Relaxed point defects in K2ZnGeSe4 (I-42m)

Each is one defect in a periodic cell, named by the atoms that it adds and removes. Nearby atoms may have rearranged, and its site needn't be the most stable one. Unless it was free, the lattice is the bulk crystal's, which may come from another functional.

One Se vacancy (Ge6K12Se23Zn6, charge +2), relaxed in r2SCAN:
47
Lattice="4.0184 4.0184 9.8049 -4.0184 -4.0184 9.8049 8.0369 -8.0369 0" pbc="T T T"
Se 5.346 -5.302 1.505
Se 2.744 -2.691 1.502
Zn 4.041 -4 3.215
Ge -0.308 -0.312 3.706
Se 6.731 -6.722 4.939
Se 2.758 -5.276 4.942
Se 1.312 -1.321 4.939
Se 5.312 -2.733 4.951
K 3.953 -8.028 6.518
K 0.008 -4.094 6.52
Ge 4.031 -4.009 6.49
K 8.063 -3.909 6.549
K 4.131 0.021 6.547
Zn 0.062 0.058 6.727
Se 5.322 -5.299 8.017
Se 2.745 -2.715 8.018
Se 1.297 -6.751 8.218
Se 6.781 -1.255 8.248
Se -1.253 -1.252 8.319
Se 1.357 1.342 8.389
Zn 11.683 -4.387 9.494
K 0.16 -4.027 9.747
Ge 0.031 -8.013 9.78
K 4.015 -7.879 9.751
Zn 4.024 -4.016 9.758
K 7.886 -3.983 9.8
K 4.057 -0.155 9.802
Ge 0.023 0.018 9.881
Se 6.734 -6.759 11.391
Se 1.276 -1.315 11.39
Se 2.751 -5.285 11.495
Se 5.3 -2.745 11.49
Se 10.831 -5.236 11.594
Ge 4.027 -4.013 13.047
K 3.966 -7.95 13.069
K 0.087 -4.076 13.071
K 7.943 -3.954 13.053
K 4.084 -0.1 13.051
Zn 0.001 -0.006 13.085
Se 5.311 -5.306 14.583
Se 2.736 -2.727 14.584
Se 6.746 -9.325 14.796
Se 1.313 1.302 14.764
Zn 4.027 -4.014 16.305
Ge 0.02 0.018 16.285
Se 6.762 -6.733 17.862
Se 1.299 -1.281 17.866

One Se vacancy (Ge6K12Se23Zn6, charge -2), relaxed in r2SCAN:
47
Lattice="4.0184 4.0184 9.8049 -4.0184 -4.0184 9.8049 8.0369 -8.0369 0" pbc="T T T"
Ge 4.049 -3.993 0.079
Se 5.321 -5.276 1.654
Se 2.773 -2.723 1.658
Ge 8.347 -7.724 3.137
Zn 4.024 -4.027 3.385
Se 6.718 -6.753 4.835
Se 1.272 -1.317 4.837
Se 2.736 -5.297 5.099
Se 5.325 -2.723 5.097
K 4.109 -8.148 6.521
Zn 8.02 -8.045 6.452
K 8.188 -4.144 6.503
K -0.111 -3.927 6.522
K 3.889 0.144 6.502
Ge 4.029 -4.012 6.62
Se 5.326 -5.283 8.163
Se 2.762 -2.712 8.165
Se 1.296 1.294 8.204
Se 6.746 -9.325 8.286
Se 1.303 -6.745 8.312
Se 6.779 -1.258 8.343
Zn 3.704 3.694 9.503
K 4.024 -8.024 9.807
K 0.018 -4.017 9.801
K 8.134 -3.966 9.818
Ge 0.025 0.025 9.76
K 4.075 0.09 9.818
Zn 4.075 -3.969 9.869
Se 6.746 -6.71 11.244
Se 1.324 -1.295 11.242
Se 2.78 2.778 11.479
Se 2.772 -5.263 11.581
Se 5.343 -2.705 11.616
Zn -0.093 -0.098 13.024
K 3.919 -7.997 13.095
K 0.037 -4.126 13.094
K 8.18 -4.144 13.065
Ge 4.05 -3.99 13.142
K 3.898 0.137 13.064
Se -1.598 -1.601 14.098
Se 5.316 -5.3 14.672
Se 2.741 -2.72 14.671
Se 1.194 1.186 14.668
Ge -0.209 -0.219 16.24
Zn 4.021 -4.017 16.404
Se 6.716 -6.594 18.048
Se 1.449 -1.338 18.051

One Se vacancy (Ge6K12Se23Zn6, charge +1, atomic moments summing to 0.6 μB), relaxed in r2SCAN:
47
Lattice="4.0184 4.0184 9.8049 -4.0184 -4.0184 9.8049 8.0369 -8.0369 0" pbc="T T T"
Se 5.342 -5.299 1.519
Se 2.746 -2.694 1.515
Zn 4.032 -4.007 3.241
Ge 0.105 0.101 3.414
Se 6.752 -6.725 4.917
Se 1.31 -1.296 4.917
Se 2.753 -5.281 4.969
Se 5.302 -2.741 4.98
K 4 -8.042 6.524
K -0.006 -4.045 6.525
Ge 4.023 -4.016 6.523
K 8.025 -4.007 6.549
K 4.032 -0.016 6.548
Zn 0.021 0.016 6.614
Se 5.307 -5.309 8.063
Se 2.733 -2.731 8.064
Se 1.288 -6.761 8.223
Se -1.267 -1.266 8.316
Se 6.768 -1.268 8.271
Se 1.329 1.319 8.351
Zn 3.553 3.553 9.475
Ge 0.024 -8.019 9.792
K 4.004 -7.916 9.767
K 0.121 -4.037 9.762
Zn 4.024 -4.015 9.788
K 7.923 -4.003 9.822
K 4.037 -0.12 9.822
Ge 0.017 0.012 9.854
Se 6.732 -6.761 11.377
Se 1.275 -1.314 11.377
Se 2.748 -5.286 11.526
Se 5.308 -2.738 11.521
Se 10.874 -5.196 11.611
K 3.963 -7.986 13.098
K 0.052 -4.076 13.098
Ge 4.032 -4.009 13.07
K 8.061 -3.975 13.075
Zn 0.004 -0.001 13.08
K 4.065 0.021 13.071
Se 5.315 -5.306 14.601
Se 2.739 -2.724 14.603
Se 6.73 -9.342 14.762
Se 1.292 1.283 14.79
Zn 4.008 -4.037 16.32
Ge -0.006 -0.01 16.273
Se 6.726 -6.767 17.835
Se 1.268 -1.319 17.837

One Se vacancy (Ge6K12Se23Zn6, charge -1, atomic moments summing to 0.7 μB), relaxed in r2SCAN:
47
Lattice="4.0184 4.0184 9.8049 -4.0184 -4.0184 9.8049 8.0369 -8.0369 0" pbc="T T T"
Ge 4.039 -4.003 0.056
Se 5.331 -5.288 1.608
Se 2.757 -2.708 1.606
Ge 8.383 -7.688 3.185
Zn 4.039 -4.003 3.335
Se 6.747 -6.741 4.848
Se 1.292 -1.291 4.846
Se 2.746 -5.291 5.041
Se 5.314 -2.732 5.073
K 4.092 -8.083 6.512
K 8.055 -4.12 6.546
K -0.042 -3.946 6.509
Zn -0.023 -0.023 6.477
K 3.917 0.014 6.543
Ge 4.018 -4.023 6.596
Se 5.3 -5.308 8.146
Se 2.736 -2.737 8.145
Se 1.291 -6.759 8.289
Se -1.315 -1.314 8.287
Se 6.768 -1.268 8.325
Se 1.274 1.269 8.259
Zn 3.635 3.629 9.458
K 3.981 -8.03 9.788
K 0.011 -4.061 9.78
K 8.06 -4.001 9.837
Ge -0.013 -0.016 9.781
K 4.039 0.018 9.835
Zn 4.042 -3.999 9.854
Se 6.714 -6.766 11.296
Se 1.271 -1.331 11.293
Se 2.862 2.863 11.539
Se 2.754 -5.281 11.582
Se 5.325 -2.722 11.583
Zn -0.023 -0.03 13.033
K 3.98 -8.025 13.113
K 0.011 -4.059 13.109
K 8.158 -4.059 13.068
Ge 4.042 -4 13.125
K 3.985 0.117 13.064
Se -1.408 -1.41 14.517
Se 1.3 1.289 14.636
Se 5.315 -5.305 14.657
Se 2.74 -2.722 14.656
Ge -0.053 -0.058 16.206
Zn 4.012 -4.028 16.382
Se 6.67 -6.698 17.91
Se 1.34 -1.379 17.907

One Zn vacancy (Ge6K12Se24Zn5, charge -2), relaxed in r2SCAN:
47
Lattice="4.0184 4.0184 9.8049 -4.0184 -4.0184 9.8049 8.0369 -8.0369 0" pbc="T T T"
Ge 4.02 -4.016 0.08
Se 5.298 -5.299 1.642
Se 2.741 -2.735 1.642
Ge 0.002 0.001 3.219
Zn 4.014 -4.021 3.349
Se 6.739 -6.732 4.805
Se 1.301 -1.302 4.808
Se 5.302 -2.74 5.048
Se 2.733 -5.298 5.058
K 4.077 -8.021 6.512
K 8.02 -4.068 6.518
K 0.015 -3.963 6.517
Zn 0 0.002 6.456
K 3.967 -0.016 6.513
Ge 4.02 -4.017 6.606
Se 5.306 -5.308 8.132
Se 2.733 -2.727 8.132
Se 6.761 -9.308 8.189
Se 1.282 1.276 8.182
Se 1.283 -6.765 8.34
Se 6.758 -1.27 8.343
Ge 0.003 0.005 9.733
K 3.997 -8.441 9.79
K -0.415 -4.039 9.79
Zn 4.013 -4.023 9.844
K 8.458 -3.997 9.79
K 4.041 0.408 9.791
Se 6.745 -6.735 11.244
Se 1.296 -1.295 11.244
Se 2.724 -5.303 11.537
Se 5.31 -2.738 11.528
Se -2.662 -2.661 11.726
Se 2.659 2.66 11.737
Zn -0.005 -0.004 13.012
K 4.079 -7.992 13.069
K 7.993 -4.075 13.071
K 0.04 -3.958 13.071
Ge 4.019 -4.018 13.087
K 3.963 -0.046 13.07
Se 6.757 -9.31 14.707
Se 5.298 -5.299 14.658
Se 2.74 -2.735 14.657
Se 1.276 1.268 14.701
Ge 0 0 16.306
Zn 4.02 -4.016 16.39
Se 6.666 -6.656 17.604
Se 1.374 -1.378 17.605

One Zn vacancy (Ge6K12Se24Zn5, charge -1, atomic moments summing to 0.6 μB), relaxed in r2SCAN:
47
Lattice="4.0184 4.0184 9.8049 -4.0184 -4.0184 9.8049 8.0369 -8.0369 0" pbc="T T T"
Ge 4.02 -4.017 0.089
Se 5.305 -5.307 1.633
Se 2.735 -2.728 1.632
Zn 4.015 -4.022 3.346
Ge 0 0 3.292
Se 6.738 -6.724 4.827
Se 1.302 -1.31 4.828
Se 5.3 -2.742 5.048
Se 2.735 -5.296 5.057
K 4.088 -7.994 6.517
K 7.991 -4.082 6.515
K 0.045 -3.95 6.514
Zn 0.002 0.002 6.478
K 3.954 -0.043 6.518
Ge 4.02 -4.017 6.608
Se 5.303 -5.305 8.142
Se 2.735 -2.73 8.142
Se -1.281 -1.28 8.196
Se 1.288 1.286 8.19
Se 1.285 -6.769 8.348
Se 6.75 -1.271 8.358
Ge 0.005 0.005 9.728
K 3.995 -8.359 9.789
K -0.301 -4.041 9.788
K 8.351 -3.994 9.789
K 4.041 0.331 9.792
Zn 4.012 -4.024 9.853
Se 6.742 -6.736 11.238
Se 1.299 -1.295 11.239
Se 5.301 -2.74 11.55
Se 2.731 -5.3 11.562
Se 10.719 -5.337 11.731
Se -2.688 -2.708 11.714
Zn 0 0.001 12.971
K 4.053 -7.977 13.072
K 0.064 -3.995 13.079
Ge 4.02 -4.017 13.111
K 7.969 -4.038 13.078
K 3.988 -0.062 13.073
Se 9.327 -6.735 14.641
Se -1.29 -1.302 14.643
Se 5.298 -5.303 14.7
Se 2.739 -2.732 14.7
Ge 0.001 0.002 16.197
Zn 4.014 -4.023 16.419
Se 6.685 -6.696 17.558
Se 1.355 -1.335 17.561

One Ge vacancy (Ge5K12Se24Zn6, charge -4), loosely relaxed in r2SCAN:
47
Lattice="4.0184 4.0184 9.8049 -4.0184 -4.0184 9.8049 8.0369 -8.0369 0" pbc="T T T"
Ge 4.017 -4.021 0.061
Zn -0.001 -0.005 0.397
Se 5.297 -5.306 1.597
Se 2.736 -2.736 1.596
Zn 4.011 -4.026 3.354
Se 6.548 -6.544 4.991
Se 1.488 -1.498 4.993
Se 2.727 -5.304 5.07
Se 5.3 -2.741 5.06
Zn 0.003 0.001 6.096
K 4.104 -7.989 6.517
K 7.983 -4.103 6.521
K 0.046 -3.935 6.522
K 3.933 -0.055 6.518
Ge 4.018 -4.023 6.621
Se 6.782 -9.285 8.075
Se 1.26 1.252 8.076
Se 5.279 -5.287 8.23
Se 2.757 -2.757 8.228
Se 1.283 -6.761 8.309
Se 6.752 -1.279 8.309
Ge 0.002 0.001 9.636
K 4.095 -8.152 9.76
K 8.149 -4.097 9.761
K -0.109 -3.944 9.762
K 3.937 0.107 9.762
Zn 4.015 -4.024 9.926
Se 6.755 -6.756 11.261
Se 10.586 -5.484 11.255
Se -2.552 -2.559 11.25
Se 1.278 -1.286 11.262
Se 2.71 -5.318 11.644
Se 5.321 -2.728 11.638
K 4.068 -8.392 13.049
Zn -0.01 -0.011 12.994
K 8.39 -4.071 13.054
K -0.357 -3.969 13.054
Ge 4.015 -4.02 13.142
K 3.969 0.346 13.051
Se 5.303 -5.313 14.672
Se 2.73 -2.724 14.672
Se 6.767 -9.302 14.783
Se 1.256 1.249 14.771
Zn 4.018 -4.017 16.382
Ge -0.005 -0.004 16.375
Se 6.716 -6.714 17.802
Se 1.314 -1.321 17.809

One Ge vacancy (Ge5K12Se24Zn6, charge -3, atomic moments summing to 0.6 μB), relaxed in r2SCAN:
47
Lattice="4.0184 4.0184 9.8049 -4.0184 -4.0184 9.8049 8.0369 -8.0369 0" pbc="T T T"
Ge 4.017 -4.02 0.034
Zn 0.002 -0.001 0.246
Se 5.299 -5.304 1.568
Se 2.732 -2.738 1.567
Zn 4.01 -4.026 3.323
Se 6.613 -6.582 4.973
Se 2.739 -5.311 5.043
Se 5.29 -2.737 5.031
Se 1.423 -1.459 4.973
Zn 0.002 -0.001 6.2
K 4.105 -8.002 6.52
K 7.994 -4.087 6.524
K 0.039 -3.951 6.527
K 3.934 -0.04 6.518
Ge 4.017 -4.021 6.59
Se 5.283 -5.287 8.187
Se 2.751 -2.756 8.188
Se -1.246 -1.246 8.17
Se 1.255 1.252 8.186
Se 1.28 -6.763 8.284
Se 6.753 -1.279 8.285
Ge -0.003 -0.004 9.745
K 4.06 -8.092 9.775
K 8.09 -4.058 9.778
K -0.068 -3.976 9.778
K 3.98 0.034 9.777
Zn 4.019 -4.022 9.899
Se 5.451 -10.606 11.226
Se 2.578 2.559 11.215
Se 6.752 -6.747 11.323
Se 1.281 -1.295 11.325
Se 2.714 -5.312 11.618
Se 5.32 -2.73 11.614
K 4.062 -8.327 13.049
Zn -0.005 -0.005 13.048
K 8.357 -4.067 13.053
K -0.33 -3.974 13.051
Ge 4.017 -4.02 13.123
K 3.972 0.28 13.052
Se 5.309 -5.315 14.646
Se 2.724 -2.724 14.646
Se 6.755 -9.309 14.801
Se 1.274 1.262 14.795
Zn 4.016 -4.02 16.356
Ge -0.004 -0.003 16.369
Se 6.732 -6.729 17.83
Se 1.297 -1.312 17.832

One interstitial Se atom (Ge6K12Se25Zn6, charge -2), loosely relaxed in r2SCAN:
49
Lattice="4.0184 4.0184 9.8049 -4.0184 -4.0184 9.8049 8.0369 -8.0369 0" pbc="T T T"
Ge 3.934 -3.884 0.097
Zn 0.324 -0.391 0.199
Se 5.218 -5.241 1.649
Se 2.707 -2.687 1.778
Ge 7.979 -8.044 3.317
Zn 3.995 -3.995 3.391
Se 6.643 -6.782 4.831
Se 1.243 -1.281 4.874
Se 2.673 -5.291 5.094
Se 5.281 -2.711 5.117
K 7.954 -4.252 6.45
K 3.918 -8.182 6.525
Zn 7.983 -8.02 6.556
K -0.138 -3.955 6.605
Ge 3.967 -4.008 6.608
K 3.987 0.133 6.599
Se 5.215 -5.324 8.144
Se 2.688 -2.677 8.108
Se 9.304 -6.7 8.245
Se 6.719 -9.275 8.287
Se 6.678 -1.141 8.327
Se 1.22 -6.603 8.358
K 3.832 -8.251 9.75
Ge 8.012 -7.98 9.786
Zn 3.944 -3.994 9.837
K 7.966 -3.963 9.816
K -0.017 -3.948 9.897
K 3.986 0.015 9.88
Se 6.63 -6.696 11.238
Se 1.24 -1.228 11.314
Se 2.644 -5.242 11.528
Se 5.239 -2.661 11.486
Se 5.256 -10.782 11.617
Se 10.733 -5.303 11.563
Zn 7.901 -7.954 13.026
K 3.971 -7.923 13.041
K -0.075 -3.96 13.131
K 7.908 -3.984 13.056
Ge 3.921 -3.911 13.067
K 3.956 0.055 13.108
Se 9.304 -6.605 14.472
Se 6.575 -9.322 14.566
Se 2.59 -2.566 14.603
Se 5.146 -5.183 14.66
Ge 0.583 -0.572 15.893
Zn 3.94 -3.85 16.396
Se 5.658 -6.151 17.729
Se 7.752 -7.174 17.813
Se 1.676 -1.64 18.333

One interstitial Se atom (Ge6K12Se25Zn6, charge -1, atomic moments summing to 0.7 μB), relaxed in r2SCAN:
49
Lattice="4.0184 4.0184 9.8049 -4.0184 -4.0184 9.8049 8.0369 -8.0369 0" pbc="T T T"
Ge 3.963 -3.914 0.073
Zn 0.295 -0.344 0.142
Se 5.216 -5.236 1.64
Se 2.688 -2.663 1.675
Zn 3.967 -3.973 3.347
Ge -0.025 -0.028 3.311
Se 6.664 -6.807 4.812
Se 1.267 -1.291 4.874
Se 2.672 -5.277 5.055
Se 5.263 -2.714 5.077
K 3.874 -8.098 6.531
K 7.877 -4.298 6.459
Zn 8.009 -8.028 6.558
K -0.066 -3.957 6.569
Ge 3.954 -3.997 6.584
K 3.974 0.068 6.566
Se 5.189 -5.321 8.132
Se 2.678 -2.675 8.098
Se 6.731 -9.269 8.286
Se 9.308 -6.707 8.266
Se 1.219 -6.603 8.343
Se 6.666 -1.153 8.322
K 3.876 -8.091 9.799
Ge 8.023 -7.998 9.802
Zn 3.928 -3.979 9.828
K -0.021 -3.952 9.865
K 7.881 -4.033 9.857
K 3.974 -0.001 9.856
Se 6.669 -6.744 11.31
Se 1.264 -1.264 11.316
Se 2.65 -5.244 11.538
Se 5.236 -2.671 11.499
Se 2.728 2.722 11.547
Se -2.747 -2.763 11.611
Zn 7.978 -8.018 13.038
K 3.982 -7.972 13.069
K -0.045 -3.979 13.121
K 7.948 -4.005 13.068
Ge 3.942 -3.936 13.059
K 4.004 0.024 13.091
Se 9.371 -6.683 14.545
Se 5.165 -5.211 14.628
Se 2.658 -2.631 14.617
Se 6.665 -9.322 14.685
Ge 0.438 -0.365 16.093
Zn 3.977 -3.887 16.392
Se 5.468 -6.173 17.786
Se 7.669 -6.921 17.896
Se 1.586 -1.59 18.132

One interstitial K atom (Ge6K13Se24Zn6, charge +1), relaxed in r2SCAN:
49
Lattice="4.0184 4.0184 9.8049 -4.0184 -4.0184 9.8049 8.0369 -8.0369 0" pbc="T T T"
Zn 7.996 -7.993 0.092
Ge 3.927 -3.869 0.262
Se 5.331 -5.218 1.584
Se 2.74 -2.599 1.84
Ge 0.056 -0.049 3.264
Zn 4.114 -3.961 3.424
Se 6.793 -6.83 4.795
Se 1.338 -1.345 4.78
Se 2.824 -5.292 5.079
Se 5.475 -2.762 5.153
K 4.165 -8.077 6.452
K 8.065 -4.531 6.511
K 0.124 -3.884 6.537
Zn 0.01 -0.139 6.516
K 3.858 -0.098 6.546
Ge 4.095 -4.031 6.636
Se 2.771 -2.738 8.122
Se 5.327 -5.348 8.178
Se -1.302 -1.388 8.205
Se 1.303 1.169 8.204
Se 1.134 -6.655 8.419
Se 6.408 -1.023 8.675
Ge -0.001 -0.105 9.738
K 4.013 -8.002 9.772
K 7.966 -4.03 9.808
K -0.015 -3.985 9.879
Zn 4.015 -3.993 9.867
K 3.823 0.132 9.946
Se 6.796 -6.819 11.246
Se 1.298 -1.367 11.305
Se 10.761 -5.291 11.545
Se -2.712 -2.753 11.534
Se 5.283 -2.645 11.519
Se 2.763 -5.284 11.566
K 4.03 -8.066 13.018
K 8.171 -3.75 12.973
Zn 0.031 -0.024 12.964
Ge 4.216 -4.11 13.053
K 0.153 -3.987 13.129
K 4.037 -0.09 13.124
Se 5.822 -5.529 13.933
Se 2.853 -2.822 14.673
Se -1.219 -1.335 14.727
Se 1.335 1.223 14.716
Ge 0.057 -0.047 16.217
K 4.558 -5.309 16.482
Zn 2.942 -2.936 17.114
Se 6.838 -6.865 17.862
Se 1.294 -1.291 17.872

One interstitial Zn atom (Ge6K12Se24Zn7, charge +2), loosely relaxed in r2SCAN:
49
Lattice="4.0184 4.0184 9.8049 -4.0184 -4.0184 9.8049 8.0369 -8.0369 0" pbc="T T T"
Zn 0.027 -0.029 0.078
Ge 4.041 -4.036 0.173
Se 5.34 -5.345 1.599
Se 2.741 -2.733 1.603
Ge 0.024 -0.016 3.234
Zn 4.043 -4.041 3.382
Se 6.774 -6.768 4.753
Se 1.306 -1.306 4.754
Se 2.756 -5.316 5.084
Se 5.325 -2.761 5.08
K 4.295 -7.977 6.5
K 7.975 -4.289 6.503
K 0.096 -3.782 6.505
K 3.79 -0.098 6.504
Zn 0.02 -0.021 6.506
Ge 4.041 -4.038 6.631
Se 1.261 -6.832 8.247
Se 5.316 -5.319 8.187
Se 2.765 -2.759 8.186
Se -1.259 -1.297 8.241
Se 1.304 1.257 8.233
Se 6.825 -1.248 8.256
K 4.086 -8.045 9.822
K 8.048 -4.087 9.821
K 0.045 -3.995 9.824
Ge 0.025 -0.018 9.781
K 3.995 -0.04 9.824
Zn 4.036 -4.047 9.925
Se 6.772 -6.767 11.312
Se 1.309 -1.31 11.313
Se -2.703 -2.754 11.497
Se 2.751 2.711 11.507
Se 5.324 -2.766 11.645
Se 2.751 -5.321 11.654
Zn 0.016 -0.027 12.996
K 4.036 -8.054 13.062
K 0.026 -4.041 13.069
K 8.048 -4.039 13.066
K 4.051 -0.029 13.066
Ge 4.038 -4.039 13.19
Se 5.415 -5.425 14.58
Se 2.66 -2.652 14.578
Se -1.275 -1.308 14.736
Se 1.313 1.268 14.724
Ge 0.026 -0.021 16.19
Zn 5.072 -5.071 16.904
Zn 3.029 -3.023 16.891
Se 6.789 -6.78 17.835
Se 1.299 -1.294 17.839

One interstitial Zn atom (Ge6K12Se24Zn7, charge +1, atomic moments summing to 0.7 μB), relaxed in r2SCAN:
49
Lattice="4.0184 4.0184 9.8049 -4.0184 -4.0184 9.8049 8.0369 -8.0369 0" pbc="T T T"
Ge 4.042 -4.038 0.225
Se 5.339 -5.34 1.674
Se 2.744 -2.74 1.675
Ge 0.023 -0.019 3.2
Zn 4.038 -4.044 3.422
Se 6.773 -6.769 4.73
Se 1.309 -1.308 4.729
Se 2.751 -5.324 5.123
Se 5.332 -2.76 5.114
K 4.288 -8.037 6.488
K 8.036 -4.289 6.489
K 0.047 -3.789 6.489
Zn 0.025 -0.02 6.468
K 3.795 -0.046 6.488
Ge 4.043 -4.038 6.655
Se 5.319 -5.32 8.207
Se 2.766 -2.76 8.207
Se -1.257 -1.299 8.205
Se 1.306 1.257 8.201
Se 1.265 -6.818 8.311
Se 6.813 -1.258 8.319
Ge 0.025 -0.02 9.744
K 4.055 -8.078 9.814
K 8.087 -4.053 9.811
K 0 -4.028 9.812
K 4.027 0.004 9.814
Zn 4.034 3.998 9.809
Zn 4.035 -4.048 9.952
Se 1.319 -1.32 11.249
Se 6.767 -6.76 11.25
Se -2.714 -2.761 11.453
Se 2.757 2.719 11.462
Se 2.758 -5.318 11.689
Se 5.317 -2.771 11.679
Zn 0.024 -0.023 12.957
K 4.077 -8.047 13.055
K 8.045 -4.074 13.056
K 0.032 -4.002 13.056
K 4.009 -0.036 13.055
Ge 4.04 -4.041 13.245
Se 5.411 -5.416 14.639
Se 2.67 -2.664 14.637
Se -1.308 -1.349 14.57
Se 1.358 1.308 14.562
Ge 0.027 -0.02 16.112
Zn 5.063 -5.07 16.993
Zn 3.009 -3.006 16.993
Se 6.71 -6.695 17.899
Se 1.376 -1.376 17.905

One interstitial Ge atom (Ge7K12Se24Zn6, charge +4), loosely relaxed in r2SCAN:
49
Lattice="4.0184 4.0184 9.8049 -4.0184 -4.0184 9.8049 8.0369 -8.0369 0" pbc="T T T"
Ge 4.05 -4.038 0.15
Zn 0.53 -0.538 0.363
Se 2.711 -2.695 1.457
Se 5.323 -5.326 1.584
Ge 0.03 -0.027 3.294
Zn 4.074 -4.071 3.4
Se 6.77 -6.765 4.759
Se 1.311 -1.311 4.799
Se 2.753 -5.32 5.075
Se 5.323 -2.754 5.073
K 4.395 -7.94 6.521
K 7.933 -4.389 6.525
K 0.074 -3.724 6.503
K 3.728 -0.075 6.502
Zn 0.027 -0.027 6.549
Ge 4.046 -4.045 6.627
Se 1.301 -6.906 8.09
Se 6.911 -1.281 8.099
Se 5.313 -5.316 8.195
Se 2.77 -2.77 8.175
Se -1.26 -1.295 8.278
Se 1.3 1.26 8.274
K 0.12 -3.898 9.838
K 3.902 -0.12 9.838
Ge 0.005 -0.001 9.822
K 4.151 -8.075 9.852
K 8.072 -4.15 9.853
Zn 4.046 -4.05 9.901
Se 6.736 -6.734 11.345
Se 1.282 -1.283 11.37
Se -2.661 -2.792 11.549
Se 2.733 -5.316 11.639
Se 5.326 -2.744 11.631
Se 2.785 2.663 11.559
Zn 8.017 -8.033 13.005
K 3.992 -8.074 13.068
K -0.002 -4.08 13.09
K 8.071 -3.997 13.073
Ge 3.934 -3.93 13.103
K 4.095 0.004 13.084
Se 2.597 -2.583 14.536
Se 5.357 -5.367 14.558
Se 6.7 -9.312 14.74
Se 9.315 -6.716 14.727
Ge 7.989 -7.988 16.127
Ge 5.11 -5.104 16.846
Zn 2.941 -2.933 16.838
Se 6.647 -6.644 17.823
Se 1.262 -1.26 17.78

One interstitial Ge atom (Ge7K12Se24Zn6, charge +2), relaxed in r2SCAN:
49
Lattice="4.0184 4.0184 9.8049 -4.0184 -4.0184 9.8049 8.0369 -8.0369 0" pbc="T T T"
Zn 0.08 -0.104 0.13
Ge 3.971 -3.948 0.175
Se 5.306 -5.302 1.536
Se 2.684 -2.696 1.649
Ge 0.038 -0.039 3.268
Zn 4.02 -4.035 3.361
Se 6.785 -6.778 4.769
Se 1.315 -1.315 4.798
Se 5.336 -2.772 5.048
Se 2.759 -5.336 5.064
K 4.328 -8.005 6.494
K 8.008 -4.307 6.495
K 0.091 -3.79 6.521
K 3.805 -0.096 6.515
Zn 0.031 -0.023 6.535
Ge 4.044 -4.042 6.595
Se 5.325 -5.32 8.148
Se 2.769 -2.753 8.142
Se 1.165 -6.624 8.332
Se -1.266 -1.285 8.261
Se 6.713 -1.187 8.299
Se 1.303 1.266 8.256
K 4.079 -8.035 9.808
K 8.039 -4.081 9.813
Ge 0.016 -0.004 9.804
K 3.948 -0.025 9.846
Zn 4.036 -4.04 9.865
K 0.009 -3.917 9.853
Se 6.762 -6.758 11.339
Se 1.306 -1.299 11.327
Se -2.694 -2.769 11.537
Se 2.732 -5.316 11.572
Se 5.31 -2.736 11.572
Se 2.755 2.686 11.554
K 3.995 -8.072 13.042
K 8.055 -3.998 13.049
Zn 0.011 -0.027 13.012
K 0.031 -4.059 13.081
Ge 4.013 -4.02 13.09
K 4.054 -0.035 13.085
Se 5.386 -5.417 14.462
Se 2.663 -2.664 14.532
Se -1.249 -1.338 14.744
Se 1.328 1.234 14.741
Ge 0.109 -0.121 16.206
Zn 3.009 -2.996 16.867
Ge 5.15 -5.08 16.955
Se 1.382 -1.388 17.84
Se 6.944 -6.96 17.901

One interstitial Ge atom (Ge7K12Se24Zn6, charge +3, atomic moments summing to 0.7 μB), relaxed in r2SCAN:
49
Lattice="4.0184 4.0184 9.8049 -4.0184 -4.0184 9.8049 8.0369 -8.0369 0" pbc="T T T"
Ge 3.999 -3.991 0.163
Zn 0.454 -0.459 0.31
Se 5.301 -5.303 1.572
Se 2.688 -2.678 1.555
Ge 0.034 -0.031 3.287
Zn 4.036 -4.036 3.379
Se 6.779 -6.774 4.766
Se 1.313 -1.314 4.8
Se 2.752 -5.323 5.066
Se 5.327 -2.756 5.062
K 4.358 -7.959 6.505
K 7.954 -4.352 6.51
K 0.073 -3.761 6.506
K 3.763 -0.074 6.505
Zn 0.027 -0.03 6.543
Ge 4.043 -4.042 6.608
Se 1.221 -6.752 8.241
Se 5.315 -5.317 8.172
Se 2.767 -2.763 8.157
Se 6.754 -1.213 8.249
Se -1.264 -1.297 8.268
Se 1.302 1.262 8.262
K 4.107 -8.075 9.826
K 8.078 -4.107 9.825
K 0.108 -3.914 9.838
K 3.918 -0.106 9.84
Ge 0.011 -0.007 9.807
Zn 4.044 -4.044 9.887
Se 6.747 -6.743 11.326
Se 1.289 -1.289 11.352
Se -2.667 -2.777 11.549
Se 2.737 -5.317 11.608
Se 5.322 -2.74 11.604
Se 2.772 2.671 11.557
Zn 8.027 -8.039 13.002
K 3.98 -8.077 13.05
K 0.024 -4.06 13.088
Ge 3.989 -3.986 13.101
K 8.075 -3.98 13.052
K 4.068 -0.021 13.085
Se 5.41 -5.416 14.47
Se 2.648 -2.639 14.55
Se 6.732 -9.329 14.735
Se 1.296 1.293 14.724
Ge 8.021 -8.02 16.159
Ge 5.118 -5.114 16.862
Zn 2.984 -2.982 16.873
Se 6.767 -6.76 17.835
Se 1.298 -1.296 17.794
